Relaxed structures from a DFT study of Co on Mo's site in free-standing monolayer 2H-MoTe2

They can include metastable forms and reference structures, such as a clean host or a free molecule. Learned potentials proposed many of the starting structures, and made any amorphous part.

A slab (CoMo35Te72, net moment 1 μB), relaxed in HSE06:
108
Lattice="21.0747 0 0 -10.5374 18.2512 0 0 0 20" pbc="T T F"
Te -6.985 14.177 8.147
Te -5.228 17.205 8.148
Te 3.528 2.047 8.221
Te 7.03 2.012 8.226
Te 10.541 2.027 8.207
Te 14.05 2.022 8.217
Te 17.562 2.034 8.204
Te -1.751 5.098 8.19
Te 1.762 5.135 8.161
Te 5.267 5.084 8.219
Te 8.779 5.065 8.216
Te 12.294 5.066 8.214
Te 15.81 5.072 8.22
Te -3.513 8.118 8.212
Te -0.002 8.124 8.224
Te 3.517 8.129 8.209
Te 7.027 8.111 8.206
Te 10.539 8.11 8.217
Te 14.05 8.106 8.206
Te -5.265 11.145 8.215
Te 5.259 11.144 8.212
Te 8.774 11.148 8.217
Te -1.753 11.156 8.203
Te 1.75 11.157 8.207
Te 12.305 11.153 8.219
Te -3.51 14.194 8.235
Te 0 14.191 8.206
Te 3.5 14.189 8.221
Te 6.968 14.156 8.163
Te 10.525 14.188 8.228
Te -1.742 17.234 8.208
Te 1.75 17.235 8.21
Te 5.24 17.216 8.189
Te 0.028 2.012 8.336
Te 8.754 17.19 8.296
Te -8.845 17.283 8.414
Mo 10.542 0.004 10
Mo 17.463 0.008 10
Co 20.888 0.017 10
Mo 8.794 3.032 10
Mo 12.294 3.036 10
Mo 15.809 3.037 10
Mo 5.285 3.059 10
Mo 19.276 3.112 10
Mo 1.818 3.197 10
Mo -3.496 6.094 10
Mo 0.004 6.082 10
Mo 3.495 6.113 10
Mo 7.026 6.096 10
Mo 10.539 6.08 10
Mo 14.049 6.087 10
Mo -1.765 9.141 10
Mo 1.764 9.141 10
Mo 5.276 9.125 10
Mo 8.773 9.122 10
Mo 12.306 9.122 10
Mo 15.799 9.116 10
Mo -3.504 12.148 10
Mo 10.538 12.149 10
Mo -7.007 12.19 10
Mo -0.003 12.168 10
Mo 3.503 12.157 10
Mo 7.004 12.174 10
Mo -8.68 15.066 10
Mo 8.671 15.091 10
Mo -5.301 15.217 10
Mo -1.734 15.215 10
Mo 1.744 15.21 10
Mo 5.276 15.196 10
Mo -6.831 18.248 10
Mo -3.509 18.205 10
Mo 3.509 18.234 10
Te -8.845 17.283 11.586
Te 0.028 2.012 11.665
Te 8.754 17.19 11.704
Te 3.528 2.047 11.779
Te 7.03 2.012 11.774
Te 10.541 2.027 11.793
Te 14.05 2.022 11.783
Te 17.562 2.034 11.796
Te -1.751 5.098 11.811
Te 1.762 5.135 11.839
Te 5.267 5.084 11.782
Te 8.779 5.065 11.784
Te 12.295 5.066 11.786
Te 15.81 5.072 11.78
Te -3.513 8.118 11.788
Te -0.002 8.124 11.776
Te 3.517 8.129 11.791
Te 7.027 8.111 11.795
Te 10.539 8.11 11.783
Te 14.05 8.107 11.794
Te -5.265 11.145 11.785
Te 5.259 11.144 11.789
Te 8.774 11.148 11.783
Te -1.753 11.156 11.797
Te 1.75 11.157 11.793
Te 12.305 11.153 11.782
Te -3.51 14.194 11.765
Te 0 14.191 11.794
Te 3.5 14.189 11.779
Te 6.968 14.156 11.837
Te 10.525 14.188 11.772
Te -1.742 17.234 11.792
Te 1.75 17.235 11.79
Te 5.24 17.216 11.812
Te -6.985 14.177 11.853
Te -5.228 17.205 11.852

A slab (CoMo35Te72, charge -1), relaxed in HSE06:
108
Lattice="21.0747 0 0 -10.5374 18.2512 0 0 0 20" pbc="T T F"
Te 3.571 2.048 8.175
Te 7.043 2.025 8.228
Te 10.537 2.031 8.213
Te 14.031 2.024 8.23
Te 17.503 2.048 8.174
Te -1.755 5.035 8.187
Te 1.754 5.035 8.186
Te 5.268 5.093 8.228
Te 8.783 5.082 8.214
Te 12.291 5.082 8.213
Te 15.805 5.093 8.229
Te -3.509 8.11 8.208
Te -0.001 8.072 8.244
Te 3.509 8.11 8.209
Te 7.027 8.128 8.211
Te 10.537 8.132 8.22
Te 14.047 8.128 8.212
Te -1.751 11.143 8.209
Te 1.751 11.143 8.208
Te -5.261 11.153 8.216
Te 5.261 11.153 8.216
Te 8.778 11.181 8.223
Te 12.296 11.181 8.221
Te -7.002 14.2 8.191
Te -3.506 14.193 8.228
Te 0 14.181 8.211
Te 3.506 14.194 8.229
Te 7.002 14.2 8.19
Te 10.537 14.235 8.219
Te -5.217 17.229 8.18
Te -1.737 17.228 8.206
Te 1.736 17.228 8.204
Te 5.217 17.23 8.18
Te -8.743 17.29 8.334
Te 8.744 17.29 8.335
Te 0 1.771 8.465
Mo 3.696 0.09 10.001
Mo 17.378 0.092 10.001
Mo 1.89 3.059 9.999
Mo 5.279 3.055 10
Mo 8.795 3.053 10.001
Mo 12.279 3.055 10.001
Mo 15.796 3.054 10
Mo 19.183 3.057 9.999
Mo 0 6 9.999
Mo -3.48 6.097 10
Mo 3.479 6.096 10
Mo 7.036 6.109 10.001
Mo 10.538 6.098 10.001
Mo 14.037 6.108 10.001
Mo -5.265 9.124 10.001
Mo -1.77 9.124 10
Mo 1.768 9.125 10
Mo 5.265 9.124 10.001
Mo 8.775 9.148 10.001
Mo 12.298 9.149 10.001
Mo -7.006 12.188 10.002
Mo -3.501 12.155 10.001
Mo 0 12.155 10.001
Mo 3.5 12.154 10.001
Mo 7.004 12.19 10.001
Mo 10.538 12.2 10.002
Mo -8.722 15.177 10.002
Mo -5.274 15.221 10.001
Mo -1.738 15.209 10.001
Mo 1.737 15.21 10.001
Mo 5.276 15.222 10.001
Mo 8.721 15.175 10.002
Co 10.539 17.899 10
Mo -3.481 18.217 10.001
Mo 0.001 18.247 10.001
Mo 3.48 18.215 10.001
Te 0 1.772 11.535
Te -8.743 17.291 11.668
Te 8.744 17.291 11.667
Te 3.571 2.049 11.825
Te 7.043 2.025 11.772
Te 10.537 2.031 11.788
Te 14.032 2.024 11.771
Te 17.504 2.049 11.826
Te -1.755 5.035 11.812
Te 1.754 5.035 11.813
Te 5.268 5.092 11.772
Te 8.783 5.082 11.787
Te 12.291 5.082 11.788
Te 15.806 5.092 11.772
Te -3.509 8.11 11.793
Te -0.001 8.071 11.757
Te 3.508 8.11 11.792
Te 7.027 8.128 11.791
Te 10.537 8.132 11.782
Te 14.047 8.128 11.79
Te -1.751 11.143 11.793
Te 1.751 11.143 11.793
Te -5.261 11.153 11.786
Te 5.26 11.153 11.786
Te 8.777 11.181 11.78
Te 12.296 11.181 11.782
Te -7.002 14.2 11.812
Te -3.506 14.193 11.774
Te 0 14.181 11.791
Te 3.506 14.194 11.773
Te 7.001 14.2 11.813
Te 10.537 14.235 11.784
Te -5.217 17.23 11.821
Te -1.737 17.228 11.796
Te 1.736 17.228 11.797
Te 5.217 17.23 11.821

A slab (CoMo35Te72, charge -1, net moment 2 μB), relaxed in HSE06:
108
Lattice="21.0747 0 0 -10.5374 18.2512 0 0 0 20" pbc="T T F"
Te -1.744 5.147 8.122
Te -5.205 17.202 8.144
Te 5.181 17.188 8.127
Te 3.524 2.036 8.232
Te 7.033 2.015 8.226
Te 10.539 2.029 8.205
Te 14.049 2.015 8.214
Te 1.746 5.13 8.16
Te 5.258 5.081 8.224
Te 8.778 5.07 8.218
Te 12.302 5.068 8.227
Te 15.823 5.072 8.219
Te -3.518 8.125 8.223
Te 0.002 8.131 8.227
Te 3.515 8.128 8.21
Te 7.025 8.116 8.212
Te 10.537 8.114 8.214
Te 14.049 8.114 8.206
Te 5.257 11.148 8.206
Te -5.263 11.152 8.206
Te -1.755 11.158 8.203
Te 1.747 11.158 8.208
Te 8.77 11.158 8.22
Te 12.3 11.161 8.23
Te -6.998 14.189 8.187
Te -3.505 14.187 8.23
Te -0.005 14.187 8.202
Te 3.49 14.179 8.219
Te 6.984 14.184 8.203
Te 10.533 14.19 8.202
Te -1.742 17.23 8.208
Te 1.738 17.231 8.221
Te 17.586 2.006 8.281
Te 8.746 17.249 8.318
Te -8.757 17.264 8.339
Te -0.004 1.957 8.406
Mo 10.529 0.009 10
Mo 8.796 3.037 10
Mo 12.291 3.023 10
Mo 5.289 3.052 10
Mo 15.776 3.051 10
Mo 1.82 3.207 10
Mo -1.779 3.28 10
Mo -3.473 6.088 10
Mo -0.014 6.087 10
Mo 3.48 6.113 10
Mo 7.021 6.096 10
Mo 10.535 6.088 10
Mo 14.069 6.099 10
Mo 1.767 9.145 10
Mo 5.27 9.132 10
Mo 8.78 9.127 10
Mo 12.299 9.117 10
Mo 15.79 9.135 10
Mo -1.76 9.15 10
Mo -3.506 12.146 10
Mo -6.991 12.18 10
Mo -0.008 12.171 10
Mo 3.502 12.151 10
Mo 6.991 12.164 10
Mo 10.527 12.175 10
Mo 8.744 15.121 10
Mo 12.332 15.103 10
Mo -5.269 15.224 10
Mo -1.734 15.208 10
Mo 1.733 15.194 10
Mo 5.231 15.223 10
Mo 6.808 18.131 10
Co 10.518 18.077 10
Mo -6.813 18.221 10
Mo -3.5 18.209 10
Mo 3.512 18.223 10
Te -0.004 1.957 11.594
Te 17.586 2.006 11.719
Te 8.746 17.249 11.682
Te -8.757 17.264 11.661
Te 3.523 2.036 11.768
Te 7.033 2.015 11.775
Te 10.539 2.029 11.796
Te 14.049 2.015 11.786
Te 1.746 5.13 11.84
Te 5.258 5.081 11.776
Te 8.778 5.07 11.782
Te 12.302 5.068 11.774
Te 15.823 5.072 11.781
Te -3.518 8.125 11.778
Te 0.002 8.131 11.773
Te 3.515 8.128 11.79
Te 7.025 8.116 11.788
Te 10.537 8.114 11.787
Te 14.049 8.114 11.795
Te 5.257 11.148 11.794
Te -5.263 11.152 11.795
Te -1.755 11.158 11.798
Te 1.747 11.158 11.792
Te 8.77 11.158 11.78
Te 12.3 11.161 11.77
Te -6.998 14.189 11.814
Te -3.505 14.188 11.77
Te -0.005 14.187 11.798
Te 3.49 14.179 11.781
Te 6.984 14.184 11.798
Te 10.533 14.19 11.798
Te -1.742 17.23 11.792
Te 1.738 17.231 11.779
Te -1.744 5.147 11.878
Te -5.205 17.202 11.856
Te 5.181 17.189 11.873

A slab (CoMo35Te72, charge -2, net moment 3 μB), relaxed in HSE06:
108
Lattice="21.0747 0 0 -10.5374 18.2512 0 0 0 20" pbc="T T F"
Te -1.739 5.172 8.119
Te 5.18 17.172 8.123
Te 3.512 2.025 8.24
Te 7.029 2.011 8.226
Te 10.541 2.024 8.207
Te 14.061 2.006 8.22
Te 5.254 5.079 8.229
Te 8.78 5.065 8.219
Te 12.308 5.061 8.227
Te 15.832 5.07 8.222
Te 1.753 5.159 8.151
Te -3.513 8.131 8.217
Te 0.005 8.145 8.227
Te 3.516 8.139 8.206
Te 7.026 8.111 8.211
Te 10.541 8.113 8.219
Te 14.055 8.109 8.207
Te -5.253 11.144 8.208
Te 5.248 11.14 8.207
Te -1.751 11.16 8.201
Te 1.743 11.161 8.202
Te 8.767 11.159 8.227
Te 12.31 11.158 8.227
Te -6.964 14.167 8.156
Te -3.497 14.185 8.229
Te -0.005 14.186 8.201
Te 3.483 14.173 8.223
Te 6.951 14.157 8.164
Te 10.535 14.194 8.233
Te -5.21 17.196 8.151
Te -1.742 17.227 8.208
Te 1.736 17.227 8.217
Te 17.604 2.002 8.277
Te -8.778 17.237 8.345
Te 0.012 2.021 8.401
Te 8.763 17.226 8.366
Mo 10.53 0.003 10
Mo 5.284 3.045 10
Mo 8.795 3.031 10
Mo 12.296 3.017 10
Mo 15.791 3.048 10
Mo -1.79 3.318 10
Mo 1.834 3.256 10
Mo -3.471 6.108 10
Mo -0.001 6.108 10
Mo 3.48 6.135 10
Mo 7.024 6.093 10
Mo 10.54 6.081 10
Mo 14.072 6.094 10
Mo 5.27 9.126 10
Mo 8.774 9.121 10
Mo 12.309 9.117 10
Mo 15.8 9.128 10
Mo -1.761 9.157 10
Mo 1.77 9.158 10
Mo -3.497 12.145 10
Mo 3.49 12.142 10
Mo -6.976 12.176 10
Mo -0.006 12.169 10
Mo 6.97 12.166 10
Mo 10.539 12.154 10
Mo -8.656 15.06 10
Mo 8.654 15.054 10
Mo -5.262 15.207 10
Mo -1.731 15.205 10
Mo 1.726 15.195 10
Mo 5.236 15.198 10
Mo 6.772 18.138 10
Mo -6.827 18.203 10
Mo -3.497 18.204 10
Mo 3.506 18.206 10
Co 10.544 18.19 10
Te 0.012 2.021 11.599
Te 8.763 17.226 11.634
Te 17.604 2.002 11.723
Te -8.778 17.237 11.655
Te 3.512 2.025 11.76
Te 7.029 2.011 11.774
Te 10.541 2.024 11.793
Te 14.061 2.006 11.78
Te 5.254 5.079 11.77
Te 8.78 5.065 11.78
Te 12.308 5.061 11.773
Te 15.832 5.07 11.778
Te 1.753 5.159 11.849
Te -3.513 8.131 11.783
Te 0.005 8.145 11.772
Te 3.516 8.139 11.794
Te 7.026 8.111 11.789
Te 10.541 8.113 11.781
Te 14.054 8.109 11.793
Te -5.253 11.144 11.792
Te 5.248 11.14 11.793
Te -1.751 11.16 11.799
Te 1.743 11.161 11.798
Te 8.767 11.159 11.772
Te 12.31 11.158 11.772
Te -6.964 14.167 11.844
Te -3.497 14.185 11.771
Te -0.005 14.186 11.798
Te 3.483 14.173 11.776
Te 6.951 14.157 11.836
Te 10.535 14.194 11.766
Te -5.21 17.196 11.849
Te -1.742 17.227 11.792
Te 1.736 17.227 11.783
Te -1.739 5.172 11.881
Te 5.18 17.172 11.877

A slab (CoMo35Te72, charge +2, net moment 1 μB), relaxed in rev-vdW-DF2:
108
Lattice="21.2289 0 0 -10.6145 18.3848 0 0 0 20" pbc="T T F"
Te 3.579 2.067 8.138
Te 1.774 5.114 8.145
Te -5.299 17.364 8.145
Te 7.09 2.044 8.196
Te 10.619 2.048 8.18
Te 14.145 2.045 8.185
Te 17.675 2.043 8.157
Te -1.759 5.091 8.164
Te 5.315 5.118 8.196
Te 8.851 5.11 8.185
Te 12.385 5.109 8.187
Te 15.922 5.103 8.198
Te -3.544 8.161 8.191
Te -0.002 8.153 8.209
Te 3.544 8.167 8.189
Te 7.083 8.172 8.18
Te 10.617 8.171 8.187
Te 14.149 8.169 8.178
Te -5.319 11.235 8.191
Te -1.776 11.231 8.184
Te 1.764 11.231 8.187
Te 5.307 11.23 8.191
Te 8.843 11.228 8.185
Te 12.381 11.237 8.198
Te -7.086 14.316 8.164
Te -3.554 14.307 8.209
Te -0.006 14.297 8.187
Te 3.533 14.296 8.193
Te 7.063 14.289 8.176
Te 10.606 14.286 8.157
Te -1.77 17.37 8.189
Te 1.764 17.366 8.191
Te 5.291 17.357 8.176
Te 0.036 1.949 8.348
Te -8.908 17.441 8.347
Te 8.858 17.371 8.265
Mo 10.612 0.014 10.001
Mo 14.157 0.005 10.001
Mo 17.653 0.024 10.001
Mo 3.661 0.087 10
Mo 15.925 3.044 10.001
Mo 1.906 3.127 10
Mo 5.305 3.063 10
Mo 8.859 3.067 10
Mo 12.384 3.064 10.001
Mo 19.389 3.077 10.001
Mo -3.513 6.107 10.001
Mo 0.01 6.066 10
Mo 3.515 6.116 10
Mo 7.086 6.138 10
Mo 10.616 6.13 10
Mo 14.152 6.135 10.001
Mo -1.783 9.19 10.001
Mo 1.78 9.189 10.001
Mo 5.318 9.183 10.001
Mo 8.845 9.193 10.001
Mo 12.389 9.188 10.001
Mo 15.906 9.183 10.001
Mo -3.547 12.246 10.001
Mo -7.082 12.289 10.001
Mo -0.007 12.252 10.001
Mo 3.536 12.251 10.001
Mo 7.083 12.258 10.001
Mo 10.598 12.27 10.001
Mo -1.766 15.332 10.001
Mo 1.763 15.322 10.001
Mo 5.316 15.325 10.001
Mo 8.847 15.276 10.001
Mo 12.359 15.253 10
Mo -5.356 15.36 10.001
Co 10.476 18.305 10
Mo -3.56 18.371 10
Te 0.037 1.949 11.653
Te -8.908 17.441 11.653
Te 8.859 17.372 11.736
Te 7.09 2.044 11.804
Te 10.619 2.048 11.821
Te 14.145 2.045 11.817
Te 17.675 2.043 11.845
Te -1.759 5.091 11.837
Te 5.315 5.118 11.805
Te 8.851 5.11 11.816
Te 12.385 5.109 11.814
Te 15.922 5.103 11.803
Te -3.544 8.161 11.81
Te -0.002 8.153 11.792
Te 3.543 8.167 11.812
Te 7.083 8.172 11.821
Te 10.617 8.171 11.814
Te 14.149 8.169 11.823
Te -5.319 11.235 11.81
Te -1.776 11.231 11.817
Te 1.764 11.231 11.815
Te 5.307 11.23 11.81
Te 8.843 11.228 11.817
Te 12.381 11.237 11.803
Te -7.085 14.316 11.837
Te -3.555 14.307 11.792
Te -0.006 14.297 11.814
Te 3.533 14.296 11.809
Te 7.063 14.288 11.826
Te 10.607 14.286 11.844
Te -1.77 17.37 11.812
Te 1.764 17.366 11.81
Te 5.291 17.357 11.825
Te 3.579 2.066 11.862
Te 1.774 5.113 11.856
Te -5.299 17.365 11.856

A slab (CoMo35Te72, charge +1), relaxed in r2SCAN+rVV10:
108
Lattice="21.2375 0 0 -10.6187 18.3922 0 0 0 20" pbc="T T F"
Te 7.093 2.045 8.21
Te 10.62 2.049 8.199
Te 14.146 2.045 8.211
Te 3.577 2.052 8.173
Te 17.663 2.052 8.173
Te -1.765 5.102 8.167
Te 1.767 5.102 8.167
Te 5.312 5.119 8.213
Te 8.852 5.116 8.204
Te 12.388 5.116 8.203
Te 15.928 5.119 8.213
Te -3.541 8.17 8.204
Te 0.001 8.151 8.227
Te 3.544 8.17 8.205
Te 7.084 8.18 8.199
Te 10.62 8.182 8.205
Te 14.156 8.18 8.199
Te -5.309 11.238 8.205
Te -1.767 11.233 8.201
Te 1.769 11.233 8.201
Te 5.311 11.238 8.205
Te 8.849 11.248 8.209
Te 12.39 11.248 8.208
Te -7.068 14.309 8.189
Te -3.537 14.303 8.215
Te 0.001 14.298 8.202
Te 3.539 14.303 8.216
Te 7.07 14.31 8.188
Te 10.62 14.31 8.186
Te -5.274 17.361 8.17
Te -1.76 17.37 8.203
Te 1.762 17.37 8.203
Te 5.276 17.361 8.17
Te -8.857 17.416 8.321
Te 8.859 17.416 8.323
Te 0.001 1.892 8.398
Mo 3.665 0.046 10
Mo 10.62 0.009 10
Mo 17.572 0.047 10
Mo 1.876 3.118 10
Mo 5.315 3.067 10
Mo 8.859 3.071 10
Mo 12.38 3.072 10
Mo 15.925 3.066 10
Mo 19.363 3.117 10
Mo -3.513 6.123 10
Mo 0.001 6.065 10
Mo 3.515 6.123 10
Mo 7.085 6.144 10
Mo 10.62 6.138 10
Mo 14.154 6.143 10
Mo -1.78 9.193 10
Mo 1.782 9.194 10
Mo 5.317 9.193 10
Mo 8.848 9.202 10
Mo 12.391 9.203 10
Mo 15.923 9.192 10
Mo -7.074 12.277 10
Mo -3.537 12.252 10
Mo 0.002 12.255 10
Mo 3.539 12.251 10
Mo 7.075 12.278 10
Mo 10.62 12.281 10
Mo -5.32 15.346 10
Mo -1.76 15.329 10
Mo 1.761 15.33 10
Mo 5.324 15.347 10
Mo 8.839 15.284 10
Mo 12.401 15.285 10
Co 10.62 18.21 10
Mo -3.536 18.38 10
Mo 3.537 18.378 10
Te 0.001 1.892 11.602
Te -8.857 17.416 11.679
Te 8.859 17.416 11.677
Te 7.093 2.045 11.79
Te 10.62 2.049 11.801
Te 14.146 2.045 11.789
Te 3.577 2.052 11.826
Te 17.662 2.052 11.827
Te -1.765 5.102 11.833
Te 1.767 5.102 11.833
Te 5.312 5.119 11.787
Te 8.852 5.116 11.796
Te 12.388 5.116 11.797
Te 15.928 5.119 11.787
Te -3.541 8.17 11.796
Te 0.001 8.151 11.773
Te 3.544 8.17 11.795
Te 7.084 8.18 11.801
Te 10.62 8.182 11.795
Te 14.156 8.18 11.801
Te -5.309 11.238 11.795
Te -1.767 11.233 11.799
Te 1.769 11.233 11.799
Te 5.311 11.238 11.795
Te 8.849 11.248 11.791
Te 12.39 11.248 11.792
Te -7.068 14.309 11.811
Te -3.537 14.303 11.785
Te 0.001 14.298 11.798
Te 3.539 14.303 11.784
Te 7.07 14.31 11.812
Te 10.62 14.31 11.814
Te -5.274 17.36 11.829
Te -1.76 17.37 11.797
Te 1.761 17.37 11.797
Te 5.276 17.361 11.83

A slab (CoMo35Te72, charge +1), relaxed in rev-vdW-DF2:
108
Lattice="21.2289 0 0 -10.6145 18.3848 0 0 0 20" pbc="T T F"
Te 7.085 2.038 8.196
Te 10.614 2.043 8.184
Te 14.144 2.038 8.196
Te 3.566 2.053 8.153
Te 17.663 2.053 8.153
Te -1.765 5.103 8.157
Te 1.765 5.103 8.156
Te 5.307 5.11 8.2
Te 8.847 5.107 8.188
Te 12.383 5.107 8.188
Te 15.922 5.11 8.2
Te -3.541 8.166 8.189
Te 0 8.154 8.211
Te 3.541 8.166 8.189
Te 7.079 8.17 8.182
Te 10.614 8.171 8.189
Te 14.15 8.17 8.183
Te -5.309 11.232 8.191
Te -1.768 11.231 8.185
Te 1.768 11.231 8.185
Te 5.309 11.232 8.19
Te 8.842 11.235 8.196
Te 12.387 11.235 8.196
Te -7.071 14.302 8.165
Te -3.543 14.3 8.204
Te 0 14.293 8.186
Te 3.543 14.3 8.205
Te 7.071 14.303 8.164
Te 10.615 14.282 8.158
Te -5.296 17.356 8.159
Te -1.766 17.362 8.188
Te 1.765 17.362 8.188
Te 5.295 17.357 8.159
Te 0 1.952 8.34
Te -8.897 17.408 8.321
Te 8.897 17.408 8.323
Mo 10.615 0.005 10
Mo 3.632 0.054 10
Mo 17.594 0.055 10
Mo 1.871 3.108 10
Mo 5.305 3.055 10
Mo 8.852 3.064 10
Mo 12.376 3.065 10
Mo 15.924 3.055 10
Mo 19.357 3.107 10
Mo -3.51 6.121 10
Mo 0 6.071 10
Mo 3.51 6.12 10
Mo 7.081 6.136 10
Mo 10.615 6.128 10
Mo 14.147 6.135 10
Mo -1.782 9.192 10
Mo 1.781 9.192 10
Mo 5.316 9.185 10
Mo 8.842 9.189 10
Mo 12.387 9.19 10
Mo 15.914 9.185 10
Mo -3.538 12.245 10
Mo 3.538 12.244 10
Mo -7.071 12.276 10
Mo 0.001 12.251 10
Mo 7.071 12.277 10
Mo 10.615 12.268 10
Mo 8.851 15.239 10
Mo 12.378 15.24 10
Mo -5.336 15.34 10
Mo -1.761 15.324 10
Mo 1.76 15.324 10
Mo 5.338 15.341 10
Co 10.615 18.34 10
Mo -3.546 18.366 10
Mo 3.545 18.365 10
Te 0 1.952 11.66
Te -8.897 17.408 11.679
Te 8.897 17.408 11.677
Te 7.085 2.038 11.804
Te 10.614 2.043 11.816
Te 14.144 2.038 11.804
Te 3.566 2.053 11.847
Te 17.663 2.053 11.847
Te -1.765 5.103 11.843
Te 1.765 5.103 11.844
Te 5.307 5.11 11.8
Te 8.847 5.107 11.812
Te 12.383 5.107 11.812
Te 15.922 5.11 11.8
Te -3.541 8.166 11.811
Te 0 8.154 11.789
Te 3.541 8.166 11.811
Te 7.079 8.17 11.818
Te 10.615 8.171 11.81
Te 14.15 8.17 11.817
Te -5.309 11.232 11.809
Te -1.768 11.231 11.814
Te 1.768 11.231 11.815
Te 5.309 11.232 11.809
Te 8.842 11.235 11.803
Te 12.387 11.235 11.804
Te -7.071 14.302 11.835
Te -3.543 14.3 11.796
Te 0 14.293 11.814
Te 3.543 14.3 11.795
Te 7.071 14.303 11.836
Te 10.615 14.282 11.842
Te -5.296 17.356 11.84
Te -1.766 17.362 11.811
Te 1.765 17.362 11.812
Te 5.295 17.357 11.841

A slab (CoMo35Te72, net moment 3 μB), relaxed in r2SCAN+rVV10:
108
Lattice="21.2375 0 0 -10.6187 18.3922 0 0 0 20" pbc="T T F"
Te -1.764 5.161 8.141
Te 5.268 17.341 8.141
Te 3.556 2.047 8.185
Te 7.085 2.042 8.212
Te 10.62 2.045 8.2
Te 14.161 2.034 8.21
Te 17.708 2.038 8.228
Te 1.765 5.128 8.181
Te 5.306 5.114 8.214
Te 8.851 5.109 8.205
Te 12.395 5.106 8.211
Te 15.938 5.112 8.21
Te -3.543 8.183 8.209
Te 0.004 8.179 8.22
Te 3.543 8.18 8.202
Te 7.081 8.174 8.203
Te 10.62 8.174 8.206
Te 14.159 8.174 8.2
Te -5.306 11.238 8.203
Te -1.768 11.243 8.2
Te 1.767 11.242 8.201
Te 5.307 11.235 8.202
Te 8.843 11.242 8.213
Te 12.393 11.237 8.212
Te -7.06 14.295 8.184
Te -3.537 14.304 8.214
Te -0.002 14.303 8.2
Te 3.537 14.3 8.22
Te 7.061 14.301 8.18
Te 10.625 14.291 8.187
Te -5.291 17.36 8.184
Te -1.766 17.37 8.203
Te 1.762 17.37 8.209
Te -8.866 17.382 8.311
Te -0.012 1.981 8.37
Te 8.899 17.415 8.372
Mo 3.624 0.025 10
Mo 10.613 0.007 10
Mo 1.854 3.133 10
Mo 5.309 3.062 10
Mo 8.858 3.065 10
Mo 12.387 3.054 10
Mo 15.92 3.07 10
Mo -1.814 3.228 10
Mo -3.51 6.134 10
Mo -0.013 6.113 10
Mo 3.521 6.143 10
Mo 7.082 6.135 10
Mo 10.62 6.131 10
Mo 14.168 6.139 10
Mo -1.775 9.21 10
Mo 1.782 9.206 10
Mo 5.313 9.195 10
Mo 8.847 9.193 10
Mo 12.394 9.19 10
Mo 15.92 9.198 10
Mo 3.537 12.247 10
Mo -7.065 12.269 10
Mo -3.536 12.254 10
Mo -0.002 12.263 10
Mo 7.06 12.273 10
Mo 10.621 12.265 10
Mo 8.831 15.22 10
Mo 12.411 15.243 10
Mo -5.319 15.333 10
Mo -1.761 15.329 10
Mo 1.756 15.326 10
Mo 5.319 15.348 10
Co -10.524 18.341 10
Mo 6.915 18.35 10
Mo -3.538 18.378 10
Mo 3.552 18.366 10
Te -0.012 1.981 11.63
Te 8.899 17.415 11.628
Te -8.866 17.382 11.689
Te 3.556 2.047 11.815
Te 7.085 2.042 11.788
Te 10.62 2.045 11.8
Te 14.161 2.034 11.79
Te 17.708 2.038 11.772
Te 1.765 5.128 11.819
Te 5.306 5.114 11.786
Te 8.851 5.109 11.794
Te 12.395 5.106 11.789
Te 15.938 5.112 11.79
Te -3.543 8.183 11.791
Te 0.004 8.179 11.78
Te 3.543 8.18 11.798
Te 7.081 8.174 11.797
Te 10.62 8.174 11.794
Te 14.159 8.174 11.8
Te -5.307 11.238 11.797
Te -1.768 11.243 11.8
Te 1.767 11.242 11.799
Te 5.307 11.235 11.797
Te 8.843 11.242 11.786
Te 12.393 11.237 11.788
Te -7.06 14.295 11.816
Te -3.537 14.304 11.786
Te -0.002 14.303 11.8
Te 3.537 14.3 11.78
Te 7.061 14.301 11.82
Te 10.625 14.291 11.813
Te -5.291 17.36 11.816
Te -1.766 17.37 11.797
Te 1.761 17.37 11.791
Te -1.764 5.161 11.859
Te 5.268 17.34 11.859
